Relaxed crystal structures

Cu16Fe8SbSi7Se32 (C2), relaxed in r2SCAN:
{"group": "C2", "cell": {"a": 22.344, "b": 11.173, "c": 12.298, "beta": 117.03}, "sites": [["Cu", "4c", 0.063, 0, 0.2543], ["Cu", "4c", 0.0636, 0.2561, 0.7436], ["Cu", "4c", 0.064, 0.7548, 0.7515], ["Cu", "4c", 0.0647, 0.514, 0.2566], ["Cu", "4c", 0.1872, 0.008, 0.7492], ["Cu", "4c", 0.1881, 0.506, 0.7517], ["Cu", "4c", 0.1884, 0.7586, 0.2498], ["Cu", "4c", 0.1912, 0.2589, 0.2546], ["Fe", "4c", 0.1247, 0.2577, 0.4953], ["Fe", "4c", 0.1247, 0.7562, 0.5022], ["Fe", "4c", 0.1271, 0.9999, 0.9988], ["Fe", "4c", 0.1275, 0.5141, 0.001], ["Sb", "2a", 0, 0.2568, 0], ["Si", "2a", 0, 0.7567, 0], ["Si", "2b", 0, 0.0054, 0.5], ["Si", "2b", 0, 0.5062, 0.5], ["Si", "4c", 0.2475, 0.257, 0.0001], ["Si", "4c", 0.2491, 0.0082, 0.4975], ["Se", "4c", 0.0281, 0.3888, 0.3745], ["Se", "4c", 0.0284, 0.638, 0.8758], ["Se", "4c", 0.0275, 0.8826, 0.3777], ["Se", "4c", 0.034, 0.1183, 0.8584], ["Se", "4c", 0.0912, 0.1254, 0.6182], ["Se", "4c", 0.0908, 0.6238, 0.6249], ["Se", "4c", 0.0907, 0.8753, 0.1238], ["Se", "4c", 0.1039, 0.3964, 0.141], ["Se", "4c", 0.1584, 0.1255, 0.3715], ["Se", "4c", 0.158, 0.3774, 0.8761], ["Se", "4c", 0.162, 0.6311, 0.3804], ["Se", "4c", 0.1615, 0.8729, 0.8744], ["Se", "4c", 0.219, 0.8906, 0.6202], ["Se", "4c", 0.2201, 0.1363, 0.1242], ["Se", "4c", 0.2206, 0.3882, 0.6229], ["Se", "4c", 0.224, 0.6415, 0.1251]]}

Cu16Fe8IrSi7Se32 (C2), relaxed in r2SCAN:
{"group": "C2", "cell": {"a": 22.326, "b": 11.088, "c": 12.247, "beta": 117.32}, "sites": [["Cu", "4c", 0.0578, 0, 0.247], ["Cu", "4c", 0.0625, 0.7447, 0.7508], ["Cu", "4c", 0.0652, 0.2482, 0.7432], ["Cu", "4c", 0.0651, 0.4951, 0.2483], ["Cu", "4c", 0.1869, 0.2507, 0.2473], ["Cu", "4c", 0.1869, 0.7494, 0.2488], ["Cu", "4c", 0.1882, 0.4975, 0.7498], ["Cu", "4c", 0.1882, 0.9962, 0.7498], ["Fe", "4c", 0.1244, 0.2476, 0.4949], ["Fe", "4c", 0.1242, 0.9953, 0.9961], ["Fe", "4c", 0.1246, 0.4965, 0.0007], ["Fe", "4c", 0.1248, 0.7463, 0.4994], ["Ir", "2a", 0, 0.236, 0], ["Si", "2a", 0, 0.7481, 0], ["Si", "2b", 0, 0.4972, 0.5], ["Si", "2b", 0, 0.9966, 0.5], ["Si", "4c", 0.2493, 0.9974, 0.4984], ["Si", "4c", 0.25, 0.2459, 0.0002], ["Se", "4c", 0.0277, 0.3794, 0.3735], ["Se", "4c", 0.0276, 0.6273, 0.8757], ["Se", "4c", 0.028, 0.8768, 0.3755], ["Se", "4c", 0.0341, 0.128, 0.869], ["Se", "4c", 0.0899, 0.8694, 0.1244], ["Se", "4c", 0.0909, 0.6163, 0.6241], ["Se", "4c", 0.092, 0.1155, 0.62], ["Se", "4c", 0.0915, 0.3675, 0.121], ["Se", "4c", 0.1585, 0.1158, 0.3714], ["Se", "4c", 0.1595, 0.8649, 0.8743], ["Se", "4c", 0.1602, 0.3675, 0.8763], ["Se", "4c", 0.1601, 0.6169, 0.3758], ["Se", "4c", 0.2205, 0.127, 0.1228], ["Se", "4c", 0.2209, 0.3774, 0.6232], ["Se", "4c", 0.2211, 0.628, 0.1247], ["Se", "4c", 0.2212, 0.8776, 0.6229]]}

Cu16Fe8GeSi7Se32 (C2), relaxed in r2SCAN:
{"group": "C2", "cell": {"a": 22.273, "b": 11.136, "c": 12.243, "beta": 117.05}, "sites": [["Cu", "4c", 0.0624, 0, 0.2511], ["Cu", "4c", 0.0628, 0.2512, 0.7484], ["Cu", "4c", 0.0632, 0.5037, 0.2516], ["Cu", "4c", 0.0629, 0.7512, 0.7505], ["Cu", "4c", 0.1874, 0.0021, 0.7499], ["Cu", "4c", 0.1877, 0.5016, 0.7504], ["Cu", "4c", 0.1878, 0.7524, 0.2499], ["Cu", "4c", 0.1885, 0.2526, 0.2512], ["Fe", "4c", 0.1253, 0.0004, 0.9994], ["Fe", "4c", 0.1248, 0.2521, 0.4985], ["Fe", "4c", 0.1249, 0.7516, 0.5005], ["Fe", "4c", 0.1256, 0.5033, 0.0006], ["Ge", "2a", 0, 0.252, 0], ["Si", "2a", 0, 0.7518, 0], ["Si", "2b", 0, 0.0015, 0.5], ["Si", "2b", 0, 0.5017, 0.5], ["Si", "4c", 0.2494, 0.2519, 0], ["Si", "4c", 0.2498, 0.0021, 0.4994], ["Se", "4c", 0.0283, 0.383, 0.3753], ["Se", "4c", 0.0282, 0.8813, 0.3762], ["Se", "4c", 0.0285, 0.6327, 0.8758], ["Se", "4c", 0.0298, 0.1276, 0.8708], ["Se", "4c", 0.0909, 0.1209, 0.6226], ["Se", "4c", 0.0907, 0.6205, 0.6244], ["Se", "4c", 0.0907, 0.8708, 0.1241], ["Se", "4c", 0.0944, 0.3763, 0.1293], ["Se", "4c", 0.1591, 0.1207, 0.3746], ["Se", "4c", 0.159, 0.3713, 0.8759], ["Se", "4c", 0.16, 0.6224, 0.3769], ["Se", "4c", 0.1598, 0.8703, 0.8755], ["Se", "4c", 0.2212, 0.1322, 0.1242], ["Se", "4c", 0.2211, 0.3827, 0.6238], ["Se", "4c", 0.2208, 0.8834, 0.6232], ["Se", "4c", 0.222, 0.6335, 0.1245]]}

Cu16Fe8CrSi7Se32 (C2), relaxed in r2SCAN:
{"group": "C2", "cell": {"a": 22.25, "b": 11.124, "c": 12.243, "beta": 117.06}, "sites": [["Cu", "4c", 0.0608, 0, 0.2499], ["Cu", "4c", 0.0632, 0.2483, 0.7486], ["Cu", "4c", 0.0643, 0.5029, 0.2513], ["Cu", "4c", 0.0629, 0.7499, 0.7514], ["Cu", "4c", 0.1872, 0.0015, 0.7494], ["Cu", "4c", 0.1874, 0.5007, 0.7511], ["Cu", "4c", 0.1881, 0.7524, 0.2505], ["Cu", "4c", 0.1872, 0.2545, 0.2494], ["Fe", "4c", 0.1253, 0.0003, 1.0007], ["Fe", "4c", 0.1243, 0.2515, 0.4964], ["Fe", "4c", 0.125, 0.7513, 0.5013], ["Fe", "4c", 0.1266, 0.5033, 0.0045], ["Cr", "2a", 0, 0.2476, 0], ["Si", "2a", 0, 0.7504, 0], ["Si", "2b", 0, 0.0006, 0.5], ["Si", "2b", 0, 0.5007, 0.5], ["Si", "4c", 0.2491, 0.2526, -0.0003], ["Si", "4c", 0.2496, 0.0019, 0.4986], ["Se", "4c", 0.0278, 0.3825, 0.3738], ["Se", "4c", 0.0283, 0.8799, 0.3764], ["Se", "4c", 0.0288, 0.6305, 0.8766], ["Se", "4c", 0.0315, 0.1261, 0.8725], ["Se", "4c", 0.0911, 0.1205, 0.6214], ["Se", "4c", 0.0907, 0.62, 0.6245], ["Se", "4c", 0.0905, 0.8698, 0.1248], ["Se", "4c", 0.0925, 0.3749, 0.1267], ["Se", "4c", 0.1586, 0.1199, 0.3727], ["Se", "4c", 0.1583, 0.3718, 0.8767], ["Se", "4c", 0.1602, 0.6227, 0.3775], ["Se", "4c", 0.1596, 0.8703, 0.8757], ["Se", "4c", 0.2216, 0.1326, 0.1247], ["Se", "4c", 0.2205, 0.382, 0.6234], ["Se", "4c", 0.221, 0.883, 0.6232], ["Se", "4c", 0.2226, 0.6341, 0.1252]]}

Cu16Fe9Si7Se32 (C2), relaxed in r2SCAN:
{"group": "C2", "cell": {"a": 22.225, "b": 11.107, "c": 12.246, "beta": 116.99}, "sites": [["Cu", "4c", 0.0606, 0, 0.2493], ["Cu", "4c", 0.0629, 0.2485, 0.7488], ["Cu", "4c", 0.0645, 0.5028, 0.251], ["Cu", "4c", 0.0629, 0.7489, 0.7508], ["Cu", "4c", 0.1872, 0.0017, 0.749], ["Cu", "4c", 0.1882, 0.501, 0.7522], ["Cu", "4c", 0.1877, 0.7534, 0.2497], ["Cu", "4c", 0.1883, 0.2548, 0.2505], ["Fe", "4c", 0.1234, -0.0003, 0.9939], ["Fe", "4c", 0.1245, 0.2517, 0.4967], ["Fe", "4c", 0.1247, 0.751, 0.5001], ["Fe", "4c", 0.1264, 0.5029, 0.0059], ["Fe", "2a", 0, 0.2515, 0], ["Si", "2a", 0, 0.7511, 0], ["Si", "2b", 0, 0.0004, 0.5], ["Si", "2b", 0, 0.5001, 0.5], ["Si", "4c", 0.2484, 0.2513, 0.0001], ["Si", "4c", 0.2492, 0.0024, 0.4982], ["Se", "4c", 0.028, 0.3822, 0.3737], ["Se", "4c", 0.028, 0.8798, 0.3758], ["Se", "4c", 0.0288, 0.6303, 0.8766], ["Se", "4c", 0.0307, 0.1282, 0.8745], ["Se", "4c", 0.091, 0.1207, 0.6213], ["Se", "4c", 0.091, 0.6194, 0.6241], ["Se", "4c", 0.0906, 0.8719, 0.1231], ["Se", "4c", 0.0933, 0.3752, 0.1257], ["Se", "4c", 0.1582, 0.1206, 0.3721], ["Se", "4c", 0.1581, 0.3722, 0.8771], ["Se", "4c", 0.1605, 0.6229, 0.3772], ["Se", "4c", 0.1602, 0.8685, 0.8745], ["Se", "4c", 0.2196, 0.1304, 0.123], ["Se", "4c", 0.2206, 0.3824, 0.6235], ["Se", "4c", 0.2202, 0.883, 0.622], ["Se", "4c", 0.2228, 0.6343, 0.1252]]}

Cu16MnFe8Si7Se32 (C2), relaxed in r2SCAN:
{"group": "C2", "cell": {"a": 22.214, "b": 11.139, "c": 12.256, "beta": 116.96}, "sites": [["Cu", "4c", 0.0605, 0, 0.2494], ["Cu", "4c", 0.0625, 0.2487, 0.7479], ["Cu", "4c", 0.0631, 0.7506, 0.7503], ["Cu", "4c", 0.0648, 0.5042, 0.2519], ["Cu", "4c", 0.1871, 0.0027, 0.7485], ["Cu", "4c", 0.1882, 0.2563, 0.251], ["Cu", "4c", 0.1881, 0.5014, 0.7517], ["Cu", "4c", 0.188, 0.7527, 0.2503], ["Mn", "2a", 0, 0.2523, 0], ["Fe", "4c", 0.1246, 0.2521, 0.496], ["Fe", "4c", 0.1248, 0.752, 0.5014], ["Fe", "4c", 0.1247, 0.9994, 0.997], ["Fe", "4c", 0.126, 0.5044, 0.0023], ["Si", "2a", 0, 0.7517, 0], ["Si", "2b", 0, 0.0009, 0.5], ["Si", "2b", 0, 0.5003, 0.5], ["Si", "4c", 0.2485, 0.2519, 0.0004], ["Si", "4c", 0.249, 0.0035, 0.4974], ["Se", "4c", 0.0282, 0.383, 0.3737], ["Se", "4c", 0.0282, 0.8801, 0.3768], ["Se", "4c", 0.0285, 0.6323, 0.8754], ["Se", "4c", 0.033, 0.1234, 0.873], ["Se", "4c", 0.0909, 0.1214, 0.6203], ["Se", "4c", 0.0908, 0.6196, 0.6243], ["Se", "4c", 0.0909, 0.8711, 0.124], ["Se", "4c", 0.0961, 0.382, 0.127], ["Se", "4c", 0.1579, 0.1211, 0.3712], ["Se", "4c", 0.1582, 0.3719, 0.8759], ["Se", "4c", 0.1605, 0.8696, 0.8748], ["Se", "4c", 0.1609, 0.6241, 0.3792], ["Se", "4c", 0.2203, 0.1318, 0.1245], ["Se", "4c", 0.2201, 0.8846, 0.6214], ["Se", "4c", 0.2206, 0.3826, 0.6233], ["Se", "4c", 0.2226, 0.6345, 0.1244]]}

Cu16Fe8Si7AsSe32 (C2), relaxed in r2SCAN:
{"group": "C2", "cell": {"a": 22.296, "b": 11.148, "c": 12.269, "beta": 117.03}, "sites": [["Cu", "4c", 0.0622, 0, 0.752], ["Cu", "4c", 0.0632, 0.2524, 0.2468], ["Cu", "4c", 0.0634, 0.7527, 0.2509], ["Cu", "4c", 0.0641, 0.5078, 0.7534], ["Cu", "4c", 0.1873, 0.0046, 0.2497], ["Cu", "4c", 0.1879, 0.5032, 0.2509], ["Cu", "4c", 0.1881, 0.7547, 0.7499], ["Cu", "4c", 0.1896, 0.2559, 0.7522], ["Fe", "4c", 0.1247, 0.2544, 0.9966], ["Fe", "4c", 0.1248, 0.7534, 0.0014], ["Fe", "4c", 0.1258, 0.001, 0.4992], ["Fe", "4c", 0.126, 0.5069, 0.5006], ["Si", "2a", 0, 0.0031, 0], ["Si", "2a", 0, 0.5032, 0], ["Si", "2b", 0, 0.7537, 0.5], ["Si", "4c", 0.2494, 0.0046, 0.9984], ["Si", "4c", 0.2488, 0.2539, 0.5001], ["As", "2b", 0, 0.254, 0.5], ["Se", "4c", 0.0281, 0.3853, 0.8746], ["Se", "4c", 0.0284, 0.6349, 0.3757], ["Se", "4c", 0.0279, 0.8816, 0.877], ["Se", "4c", 0.0319, 0.1228, 0.3653], ["Se", "4c", 0.0911, 0.1228, 0.1204], ["Se", "4c", 0.0907, 0.6216, 0.1246], ["Se", "4c", 0.0907, 0.8725, 0.624], ["Se", "4c", 0.0989, 0.3855, 0.6345], ["Se", "4c", 0.1588, 0.1226, 0.8728], ["Se", "4c", 0.1587, 0.3736, 0.376], ["Se", "4c", 0.1604, 0.8717, 0.3752], ["Se", "4c", 0.161, 0.6261, 0.8787], ["Se", "4c", 0.2199, 0.8865, 0.1218], ["Se", "4c", 0.2209, 0.134, 0.6243], ["Se", "4c", 0.2208, 0.3847, 0.1233], ["Se", "4c", 0.2226, 0.6365, 0.6245]]}

Cu16Fe8SnSi7Se32 (C2), relaxed in r2SCAN:
{"group": "C2", "cell": {"a": 22.323, "b": 11.161, "c": 12.277, "beta": 117.04}, "sites": [["Cu", "4c", 0.0633, 0, 0.2539], ["Cu", "4c", 0.0633, 0.2554, 0.7446], ["Cu", "4c", 0.0641, 0.5113, 0.2555], ["Cu", "4c", 0.0637, 0.7537, 0.7514], ["Cu", "4c", 0.1873, 0.0063, 0.7496], ["Cu", "4c", 0.188, 0.505, 0.7514], ["Cu", "4c", 0.1882, 0.7573, 0.2497], ["Cu", "4c", 0.1908, 0.2563, 0.2543], ["Fe", "4c", 0.1248, 0.2562, 0.4967], ["Fe", "4c", 0.1247, 0.7552, 0.5013], ["Fe", "4c", 0.1266, 0.0001, 0.9985], ["Fe", "4c", 0.1272, 0.5113, 0.0014], ["Sn", "2a", 0, 0.2559, 0], ["Si", "2a", 0, 0.7555, 0], ["Si", "2b", 0, 0.0044, 0.5], ["Si", "2b", 0, 0.5053, 0.5], ["Si", "4c", 0.248, 0.2557, 0.0001], ["Si", "4c", 0.2494, 0.0065, 0.4984], ["Se", "4c", 0.0282, 0.3874, 0.375], ["Se", "4c", 0.0285, 0.6364, 0.876], ["Se", "4c", 0.0276, 0.8826, 0.3769], ["Se", "4c", 0.0319, 0.1233, 0.863], ["Se", "4c", 0.0911, 0.124, 0.6199], ["Se", "4c", 0.0908, 0.6232, 0.6247], ["Se", "4c", 0.0906, 0.8744, 0.1237], ["Se", "4c", 0.1002, 0.3887, 0.1371], ["Se", "4c", 0.1582, 0.3759, 0.8762], ["Se", "4c", 0.1588, 0.1242, 0.373], ["Se", "4c", 0.1613, 0.6286, 0.3788], ["Se", "4c", 0.161, 0.8722, 0.8747], ["Se", "4c", 0.2203, 0.1352, 0.124], ["Se", "4c", 0.2197, 0.8885, 0.6213], ["Se", "4c", 0.2207, 0.3869, 0.6233], ["Se", "4c", 0.2235, 0.6395, 0.1251]]}

Cu16Fe8RhSi7Se32 (C2), relaxed in r2SCAN:
{"group": "C2", "cell": {"a": 22.319, "b": 11.089, "c": 12.248, "beta": 117.31}, "sites": [["Cu", "4c", 0.0575, 0, 0.2466], ["Cu", "4c", 0.0626, 0.745, 0.7506], ["Cu", "4c", 0.0649, 0.2471, 0.7441], ["Cu", "4c", 0.0652, 0.4952, 0.2481], ["Cu", "4c", 0.1866, 0.2519, 0.247], ["Cu", "4c", 0.187, 0.7494, 0.2491], ["Cu", "4c", 0.1883, 0.4977, 0.7501], ["Cu", "4c", 0.188, 0.9966, 0.7494], ["Fe", "4c", 0.1243, 0.2479, 0.4942], ["Fe", "4c", 0.124, 0.9957, 0.9957], ["Fe", "4c", 0.1246, 0.4968, 0.0008], ["Fe", "4c", 0.1248, 0.7467, 0.4995], ["Rh", "2a", 0, 0.2372, 0], ["Si", "2a", 0, 0.7484, 0], ["Si", "2b", 0, 0.4973, 0.5], ["Si", "2b", 0, 0.997, 0.5], ["Si", "4c", 0.2492, 0.9978, 0.4981], ["Si", "4c", 0.2499, 0.2462, 0.0002], ["Se", "4c", 0.0275, 0.3796, 0.3731], ["Se", "4c", 0.0276, 0.6276, 0.8756], ["Se", "4c", 0.028, 0.877, 0.3756], ["Se", "4c", 0.0344, 0.1271, 0.8697], ["Se", "4c", 0.09, 0.8694, 0.1244], ["Se", "4c", 0.0909, 0.6164, 0.6241], ["Se", "4c", 0.092, 0.1161, 0.6196], ["Se", "4c", 0.0918, 0.369, 0.1208], ["Se", "4c", 0.1583, 0.1161, 0.3708], ["Se", "4c", 0.1601, 0.3677, 0.8761], ["Se", "4c", 0.1601, 0.6173, 0.3761], ["Se", "4c", 0.1595, 0.8653, 0.8742], ["Se", "4c", 0.2205, 0.1274, 0.123], ["Se", "4c", 0.2208, 0.3776, 0.6231], ["Se", "4c", 0.2212, 0.6283, 0.1246], ["Se", "4c", 0.2211, 0.8781, 0.6226]]}

Cu16Fe8Si7PSe32 (C2), relaxed in r2SCAN:
{"group": "C2", "cell": {"a": 22.217, "b": 11.119, "c": 12.253, "beta": 116.94}, "sites": [["Cu", "4c", 0.0617, 0, 0.7505], ["Cu", "4c", 0.0627, 0.2509, 0.2486], ["Cu", "4c", 0.0629, 0.5035, 0.751], ["Cu", "4c", 0.0629, 0.7506, 0.2512], ["Cu", "4c", 0.1872, 0.0013, 0.25], ["Cu", "4c", 0.1873, 0.5009, 0.2508], ["Cu", "4c", 0.1881, 0.2526, 0.7503], ["Cu", "4c", 0.1878, 0.7524, 0.7504], ["Fe", "4c", 0.1253, 0.0015, 0.5011], ["Fe", "4c", 0.1247, 0.2516, 0.9987], ["Fe", "4c", 0.1249, 0.7514, 0.0008], ["Fe", "4c", 0.1264, 0.5026, 0.5048], ["Si", "2a", 0, 0.0011, 0], ["Si", "2a", 0, 0.5015, 0], ["Si", "2b", 0, 0.7505, 0.5], ["Si", "4c", 0.2494, 0.2528, 0.4996], ["Si", "4c", 0.2499, 0.0019, 0.9995], ["P", "2b", 0, 0.2501, 0.5], ["Se", "4c", 0.0285, 0.3826, 0.8754], ["Se", "4c", 0.0283, 0.8806, 0.8762], ["Se", "4c", 0.0294, 0.6311, 0.3771], ["Se", "4c", 0.0305, 0.1268, 0.3712], ["Se", "4c", 0.0909, 0.1206, 0.1227], ["Se", "4c", 0.0907, 0.6205, 0.1246], ["Se", "4c", 0.0905, 0.8703, 0.6243], ["Se", "4c", 0.0939, 0.3753, 0.6296], ["Se", "4c", 0.1585, 0.372, 0.377], ["Se", "4c", 0.1589, 0.1204, 0.8747], ["Se", "4c", 0.1594, 0.871, 0.3763], ["Se", "4c", 0.1598, 0.6223, 0.8769], ["Se", "4c", 0.2209, 0.3825, 0.1238], ["Se", "4c", 0.2209, 0.8827, 0.1236], ["Se", "4c", 0.2216, 0.1323, 0.6243], ["Se", "4c", 0.2225, 0.6339, 0.6254]]}
